Computed properties of Ca2Co2CuO5 (Amm2)

This crystal was modelled from Ca2Cu3O5 (Cmmm; itself a constructed crystal) by replacing 66.7% of the Cu by Co in an ordered pattern.

VASP relaxed the cell in r2SCAN, with PBE PAW potentials (O, Ca_sv, Co, Cu), a 520 eV cutoff, Gaussian smearing of 0.1 eV. A copy was also relaxed with PBEsol (VASP) and the machine-learned potential MACE-MPA-0.

Computing times, on virtual CPUs of a shared Intel Xeon server
Method | k-points | One run
r2SCAN (VASP) | 11×9×9 | 12 min on 16 CPUs
PBEsol (VASP) | 11×9×9 | 3.3 min on 12 CPUs
MACE-MPA-0 | n/a | under 1 s on 1 CPU
One run is the wall time to compute the 10-atom cell from scratch, at fixed geometry with those k-points, plus any analysis of its bands, orbitals and charges, which differs between methods.

r2SCAN tends to overstate a metal's moments. r2SCAN often misses the gap of magnetic compounds like this one. The density of states is a broadened average over interpolated bands, and can be 20% or more from the value at the Fermi level itself. The spins were started parallel, and another order may lie lower.

The crystal is orthorhombic, Amm2 (No. 38), with a = 3.204 Å, b = 3.824 Å, c = 19.220 Å. Its sites are O 2b (1/2, 0, 0.0008), 2b (1/2, 0, 0.7978), 2b (1/2, 0, 0.1993), 2b (1/2, 0, 0.6026), 2b (1/2, 0, 0.3999); Ca 2a (0, 0, 0.8982), 2a (0, 0, 0.1009); Co 2b (1/2, 0, 0.5010), 2b (1/2, 0, 0.6992); Cu 2b (1/2, 0, 0.3004).

Property | Method and value
Formation energy (eV/atom) | r2SCAN gives −1.834
Spin moment per atom (μB) | r2SCAN gives 0.48, PBEsol gives 0.34
Volume per atom (Å³) | r2SCAN gives 11.77, MACE-MPA-0 gives 12.36
Density of states within 0.4 eV of E_F (states/eV per atom) | r2SCAN gives 0.31, PBEsol gives 0.67

It has no band gap in r2SCAN, and the states at the Fermi level are mainly Co d. PBEsol+DMFT in the program w2dynamics has no result, as it moved more charge than its fixed density allows.

At 0 K, MACE-MPA-0 finds it unstable, with imaginary vibration at the zone centre (down to 29i cm⁻¹).